Relaxed surfaces of SiCo3MnNb (R3m)

Miller indices refer to the conventional cell with roughly a = 4.7 Å, c = 11.4 Å. A slab's termination, or an adsorbate's site, needn't be the most stable one. Unless it was free, the lattice is the bulk crystal's, which may come from another functional.

A (10-11) slab (9 Co, 3 Mn, 3 Nb and 3 Si atoms, net moment 20.3 μB), relaxed in r2SCAN with the first 6 atoms held:
18
Lattice="4.655 0 0 -2.2046 4.0999 0 0 0 24.9826" pbc="T T F"
Mn -0.939 3.344 11.272
Co 1.34 1.981 11.753
Nb 3.653 0.599 12.243
Co 1.34 0.579 13.71
Si 0.242 2.638 13.705
Co 2.576 2.645 13.71
Mn 1.296 2.008 7.485
Co 3.501 0.69 7.841
Nb -1.033 3.4 8.484
Co 0.113 1.33 9.809
Co 1.333 3.371 9.809
Si 2.439 1.324 9.858
Mn 3.701 0.57 15.142
Co -0.879 3.308 15.637
Nb 1.403 1.944 16.168
Co -0.851 1.878 17.512
Co 0.393 3.96 17.512
Si -1.974 3.962 17.594

A (10-11) slab (9 Co, 3 Mn, 3 Nb and 3 Si atoms, net moment 20.2 μB), relaxed in r2SCAN with the first 6 atoms held:
18
Lattice="4.655 0 0 -2.2046 4.0999 0 0 0 24.966" pbc="T T F"
Co 0.125 1.328 11.278
Si 2.446 1.32 11.272
Co 1.34 3.361 11.278
Mn -0.939 3.344 12.723
Co 1.34 1.981 13.203
Nb 3.653 0.599 13.694
Si 4.654 0.001 7.383
Co -1.112 2.071 7.46
Co 0.099 4.099 7.46
Mn 1.276 2.019 8.824
Co 3.538 0.668 9.32
Nb -1.013 3.388 9.807
Si 0.215 2.654 15.117
Co 1.326 0.572 15.165
Co 2.575 2.661 15.165
Mn 3.718 0.56 16.59
Co -0.773 3.245 17.129
Nb 1.446 1.918 17.358

A (0001) slab (9 Co, 3 Mn, 3 Nb and 3 Si atoms, net moment 20.8 μB), relaxed in r2SCAN with the first 6 atoms held:
18
Lattice="4.7764 0 0 -2.3882 4.1365 0 0 0 24.6072" pbc="T T F"
Co 1.204 0.695 11.14
Co 3.572 0.695 11.14
Co 2.388 2.746 11.14
Nb 0 2.758 12.53
Si 0 0 13.015
Mn 2.388 1.379 13.467
Co -1.17 2.082 7.455
Co 1.17 2.082 7.455
Co 0 4.109 7.455
Nb 0 0 8.708
Si 2.388 1.379 9.319
Mn 0 2.758 9.729
Co 0 1.386 14.884
Co -1.187 3.443 14.884
Co 1.187 3.443 14.884
Nb 2.388 1.379 16.206
Si 0 2.758 16.929
Mn 0 0 17.118

A (01-12) slab (12 Co, 4 Mn, 4 Nb and 4 Si atoms, net moment 27.9 μB), relaxed in r2SCAN with the first 9 atoms held:
24
Lattice="4.655 0 0 0 4.7764 0 0 0 27.2672" pbc="T T F"
Nb 3.653 0 11.547
Co 1.34 1.204 12.385
Co 1.34 3.572 12.385
Mn 3.716 2.388 13.212
Si 0.242 0 14.055
Co 2.576 0 14.065
Nb 1.449 2.388 14.879
Co 3.791 1.184 15.717
Co 3.791 3.592 15.717
Si 0.011 0 7.443
Co 2.257 0 7.414
Nb 1.191 2.388 8.311
Co 3.504 1.198 9.017
Co 3.504 3.578 9.017
Mn 1.269 0 9.871
Co 0.133 2.388 10.71
Si 2.456 2.388 10.737
Mn 1.488 0 16.527
Si 2.673 2.388 17.349
Co 0.373 2.388 17.446
Nb 3.87 0 18.152
Co 1.577 1.164 19.056
Co 1.577 3.612 19.056
Mn 3.83 2.388 19.762

A (11-20) slab (15 Co, 5 Mn, 5 Nb and 5 Si atoms, net moment 34.4 μB), relaxed in r2SCAN with the first 12 atoms held:
30
Lattice="4.655 0 0 -0.2459 6.6651 0 0 0 25.5367" pbc="T T F"
Co 1.11 1.665 10.982
Co 3.315 4.998 10.962
Si 0.004 0.003 12.166
Co 2.325 0.013 12.166
Mn 3.39 2.493 12.166
Nb 1.002 4.159 12.166
Co 1.11 1.665 13.351
Co 3.315 4.998 13.37
Nb 3.452 0.827 14.555
Si 2.209 3.335 14.555
Co 4.53 3.345 14.555
Mn 0.939 5.825 14.555
Si 4.6 0.041 7.418
Co 2.283 0.056 7.546
Mn 3.379 2.475 7.559
Nb 0.969 4.289 7.666
Co 1.079 1.758 8.456
Co 3.313 4.945 8.489
Nb 3.443 0.815 9.807
Si 2.219 3.334 9.824
Co 4.525 3.349 9.82
Mn 0.919 5.843 9.821
Co 1.116 1.64 15.777
Co 3.296 5.038 15.761
Nb 0.971 4.183 16.806
Mn 3.429 2.447 16.885
Co 2.3 0.018 17.048
Si 4.632 0.044 17.048
Co 1.284 2.037 18.077
Co 3.1 4.634 18.06

A (11-23) slab (18 Co, 6 Mn, 6 Nb and 6 Si atoms, net moment 41.5 μB), relaxed in r2SCAN with the first 12 atoms held:
36
Lattice="4.655 0 0 -2.2046 7.9017 0 0 0 26.1019" pbc="T T F"
Co 1.34 1.016 11.419
Nb 1.449 5.325 12.166
Si 0.242 2.812 12.426
Co 2.576 2.816 12.434
Co -0.864 6.77 12.418
Mn 3.716 0.291 12.669
Co -0.864 4.587 13.433
Nb 1.449 0.994 14.18
Co 3.791 2.439 14.432
Co 0.371 6.387 14.449
Si 2.692 6.383 14.44
Mn 1.511 3.862 14.683
Co 3.621 1.712 7.488
Nb -0.97 6.03 8.348
Co 0.04 3.514 8.437
Si 2.387 3.556 8.361
Co 1.343 7.588 8.42
Mn 1.302 1.023 8.662
Co 1.352 5.348 9.316
Nb 3.638 1.756 10.14
Co 1.343 3.227 10.41
Co 2.585 7.127 10.405
Si 0.262 7.132 10.45
Mn -0.938 4.623 10.647
Co 3.774 0.259 15.428
Nb -0.757 4.591 16.22
Si 2.671 2.085 16.431
Co 1.552 5.957 16.429
Co 0.376 2.064 16.492
Mn -0.752 7.426 16.66
Co 1.574 3.793 17.583
Nb 3.77 0.22 18.031
Co 1.565 1.422 18.411
Co 2.869 5.845 18.427
Si 0.483 5.614 18.508
Mn -0.796 3.143 18.618

A (01-15) slab (18 Co, 6 Mn, 6 Nb and 6 Si atoms, net moment 41.6 μB), relaxed in r2SCAN with the first 12 atoms held:
36
Lattice="4.7764 0 0 2.3882 7.8482 0 0 0 25.9193" pbc="T T F"
Mn 2.388 2.591 11.343
Si 4.776 1.164 11.605
Co 3.572 5.094 11.603
Co 5.98 5.094 11.603
Nb 4.776 7.57 11.838
Co 4.776 3.262 12.599
Mn 2.388 6.806 13.32
Co 1.184 1.46 13.58
Co 3.592 1.46 13.58
Si 4.776 5.379 13.582
Nb 2.388 3.936 13.815
Co 4.776 7.476 14.576
Mn 4.776 1.936 7.4
Si 2.388 0.438 7.573
Co 3.649 4.54 7.738
Co 5.904 4.54 7.738
Nb 2.388 6.939 8.061
Co 2.388 2.707 8.453
Mn 4.776 6.272 9.385
Co 1.221 0.922 9.607
Co 3.556 0.922 9.607
Si 2.388 4.779 9.686
Nb 4.776 3.357 9.842
Co 2.388 6.911 10.606
Mn 4.776 3.151 15.273
Si 2.388 1.75 15.529
Co 3.58 5.661 15.544
Co 5.973 5.661 15.544
Nb 4.776 0.269 15.777
Co 2.388 3.828 16.596
Mn 4.776 7.44 17.27
Nb 4.776 4.473 17.51
Co 1.211 2.028 17.556
Co 3.566 2.028 17.556
Si 2.388 5.924 17.6
Co 4.776 0.266 18.338

A (02-21) slab (15 Co, 5 Mn, 5 Nb and 5 Si atoms, net moment 35.1 μB), relaxed in r2SCAN with the first 11 atoms held:
30
Lattice="4.7764 0 0 -2.3882 7.6263 0 0 0 24.1852" pbc="T T F"
Co -1.204 5.165 10.436
Co 1.204 5.165 10.436
Co 2.388 1.349 10.453
Nb 0 2.719 10.693
Si 0 6.883 11.458
Mn 2.388 3.39 12.218
Co 1.204 0.978 12.47
Co 3.572 0.978 12.47
Co 0 4.788 12.487
Nb 2.388 6.158 12.727
Si 0 2.696 13.492
Si 2.388 7.611 7.538
Mn 0 4.116 8.269
Co 1.189 1.713 8.388
Co 3.587 1.713 8.388
Co 2.388 5.568 8.414
Nb 0 6.971 8.732
Si 2.388 3.443 9.393
Mn 2.388 7.576 10.245
Mn 0 6.849 14.193
Co 0 0.63 14.539
Co -1.192 4.425 14.541
Co 1.192 4.425 14.541
Nb 2.388 1.968 14.762
Si 2.388 6.193 15.511
Mn 0 2.659 16.278
Co 1.233 0.34 16.538
Co 3.544 0.34 16.538
Co 2.388 3.869 16.55
Nb 0 5.442 16.525

A (10-14) slab (15 Co, 5 Mn, 5 Nb and 5 Si atoms, net moment 33.9 μB), relaxed in r2SCAN with the first 12 atoms held:
30
Lattice="4.7764 0 0 0 6.6696 0 0 0 25.2563" pbc="T T F"
Nb 2.388 0.527 10.872
Mn 0 2.194 10.871
Co 1.204 4.7 10.888
Co 3.572 4.7 10.888
Co 2.388 3.004 12.042
Si 0 6.329 12.048
Co 1.184 1.28 13.214
Co 3.592 1.28 13.214
Nb 0 3.776 13.198
Mn 2.388 5.443 13.197
Si 2.388 2.909 14.374
Co 0 6.253 14.368
Co 2.388 3.301 7.459
Si 0 6.358 7.5
Co 1.197 1.451 8.473
Co 3.58 1.451 8.473
Mn 2.388 5.641 8.532
Nb 0 3.888 8.587
Si 2.388 3.08 9.733
Co 0 6.439 9.75
Nb 2.388 0.36 15.489
Mn 0 2.027 15.524
Co 1.199 4.521 15.5
Co 3.577 4.521 15.5
Co 2.388 2.86 16.762
Si 0 6.091 16.752
Nb 0 3.493 17.579
Co 1.214 1.105 17.747
Co 3.563 1.105 17.747
Mn 2.388 5.353 17.698

A (10-17) slab (21 Co, 7 Mn, 7 Nb and 7 Si atoms, net moment 49.3 μB), relaxed in r2SCAN with the first 16 atoms held:
42
Lattice="4.7764 0 0 -2.3882 10.3548 0 0 0 25.0688" pbc="T T F"
Mn 0 0.312 10.562
Co 1.204 2.75 11.142
Co 3.572 2.75 11.142
Si 2.388 7.932 11.139
Nb 2.388 5.186 11.686
Co 2.388 0.838 11.884
Mn 0 6.811 12.06
Si 0 4.077 12.637
Co -1.204 9.249 12.64
Co 1.204 9.249 12.64
Nb 0 1.331 13.184
Co 2.388 7.337 13.383
Mn 2.388 2.955 13.558
Si 2.388 0.221 14.135
Co -1.184 5.393 14.138
Co 1.184 5.393 14.138
Co 2.388 2.142 7.513
Mn 0 7.802 7.684
Si 0 5.081 8.098
Co 1.221 0.03 8.199
Co 3.556 0.03 8.199
Nb 0 2.506 8.718
Co 2.388 8.509 8.803
Mn 2.388 4.148 9.054
Co -1.226 6.553 9.565
Co 1.226 6.553 9.565
Si 2.388 1.454 9.68
Nb 0 9.049 10.148
Co 0 4.692 10.384
Nb 0 7.805 14.676
Co 0 3.468 14.832
Mn 2.388 9.48 15.049
Co 1.207 1.567 15.636
Co 3.569 1.567 15.636
Si 2.388 6.55 15.761
Nb 2.388 3.827 16.109
Co 0 10.021 16.426
Mn 0 5.621 16.528
Co -1.179 8.104 16.99
Co 1.179 8.104 16.99
Si 0 3.033 17.144
Nb 0 0.226 17.364

A (21-31) slab (21 Co, 7 Mn, 7 Nb and 7 Si atoms, net moment 48.5 μB), relaxed in r2SCAN with the first 16 atoms held:
42
Lattice="4.655 0 0 1.9587 10.2789 0 0 0 25.4371" pbc="T T F"
Co 3.315 4.031 11.059
Si 1.963 9.172 11.07
Co 4.284 9.181 11.072
Mn 3.39 1.315 11.648
Co 5.519 7.268 11.853
Nb 1.002 2.936 12.036
Co 1.11 0.235 12.608
Co 2.079 5.385 12.621
Si 4.413 5.376 12.619
Mn 3.144 7.797 13.197
Co 3.315 3.471 13.401
Nb 5.411 9.419 13.584
Si 2.209 1.58 14.167
Co 4.53 1.589 14.169
Co 5.519 6.717 14.157
Mn 0.939 4.001 14.746
Nb 0.881 4.159 7.744
Co 1.066 1.244 7.959
Si 4.3 6.552 7.982
Co 1.987 6.489 8.102
Mn 3.119 8.901 8.613
Co 3.272 4.597 8.715
Nb 3.444 0.24 9.073
Co 5.471 7.946 9.396
Co 4.521 2.677 9.481
Si 2.229 2.71 9.553
Mn 5.545 5.127 10.143
Co 1.115 0.803 10.281
Nb 3.189 6.737 10.497
Co 3.072 9.933 14.96
Nb 3.216 5.612 15.103
Co 3.303 2.95 15.712
Si 1.948 8.078 15.78
Co 4.287 8.096 15.806
Mn 3.436 0.209 16.227
Nb 0.974 1.87 16.558
Co 5.548 6.131 16.557
Co 2.064 4.254 17.283
Si 4.41 4.28 17.346
Co 3.258 9.695 17.289
Mn 3.22 6.638 17.652
Co 3.121 2.073 17.863

A (12-32) slab (21 Co, 7 Mn, 7 Nb and 7 Si atoms, net moment 48.5 μB), relaxed in r2SCAN with the first 16 atoms held:
42
Lattice="6.6696 0 0 -3.0774 7.3752 0 0 0 25.3164" pbc="T T F"
Nb 4.291 4.856 10.775
Co 1.623 0.055 11.166
Co 0.098 3.749 11.154
Mn 2.537 2.656 11.528
Si 0.003 1.543 11.909
Co 1.795 5.224 11.901
Nb 4.12 0.455 12.282
Co 5.044 3.029 12.673
Co 3.519 6.723 12.66
Mn -0.712 5.63 13.034
Co 1.623 0.822 13.407
Si 3.423 4.517 13.415
Nb 0.871 3.429 13.788
Co 3.347 2.322 14.167
Co 1.795 6.003 14.179
Mn 5.786 1.229 14.541
Si 6.645 0.016 7.534
Nb 1.113 6.421 8.011
Co 5.137 1.548 8.152
Co 3.509 5.261 8.331
Mn -0.765 4.099 8.614
Co -1.364 6.63 8.776
Si 3.419 3.019 8.893
Nb 0.89 1.829 9.351
Co 1.69 4.388 9.521
Co 3.342 0.822 9.589
Mn 2.676 7.03 10.103
Co 5.042 2.225 10.387
Si 0.172 5.949 10.446
Si 3.247 0.1 14.864
Co -1.59 3.819 14.924
Nb -2.381 6.362 15.273
Co 1.576 1.585 15.722
Co 0.114 5.318 15.762
Mn 2.484 4.185 15.974
Co 1.86 6.778 16.436
Nb 4.189 1.981 16.62
Si 0.027 3.171 16.554
Co -0.031 0.809 17.129
Co 4.695 4.614 17.117
Mn -0.624 7.139 17.417
Co 2.043 2.439 17.766

A (20-25) slab (21 Co, 7 Mn, 7 Nb and 7 Si atoms, net moment 47.2 μB), relaxed in r2SCAN with the first 16 atoms held:
42
Lattice="4.7764 0 0 -2.3882 10.1877 0 0 0 25.2376" pbc="T T F"
Nb 2.388 1.475 10.615
Co 2.388 4.154 11.189
Co -1.184 9.236 11.202
Co 1.184 9.236 11.202
Mn 2.388 6.792 11.757
Si 0 0.899 11.958
Nb 0 5.169 12.138
Co 1.184 2.742 12.724
Co 3.592 2.742 12.724
Co 0 7.848 12.712
Mn 2.388 0.298 13.279
Si 2.388 4.593 13.481
Nb 2.388 8.864 13.661
Co 0 1.354 14.234
Co -1.204 6.437 14.247
Co 1.204 6.437 14.247
Si 2.388 10.101 7.508
Nb 0 4.169 7.908
Co 1.222 1.812 8.14
Co 3.555 1.812 8.14
Co 0 7.095 8.136
Mn 0 9.583 8.691
Si 2.388 3.667 8.944
Nb 2.388 7.915 9.134
Co -1.205 5.557 9.607
Co 1.205 5.557 9.607
Co 0 0.479 9.695
Mn 0 3.119 10.249
Si 0 7.38 10.444
Mn 0 4.043 14.793
Si 0 8.317 14.955
Nb 2.388 2.371 15.152
Co 2.388 5.105 15.84
Co -1.182 10.11 15.836
Co 1.182 10.11 15.836
Mn 2.388 7.768 16.286
Si 0 1.747 16.569
Nb 0 6.084 16.587
Co 1.202 3.647 17.197
Co 3.575 3.647 17.197
Co 0 8.578 17.217
Mn 2.388 1.313 17.682
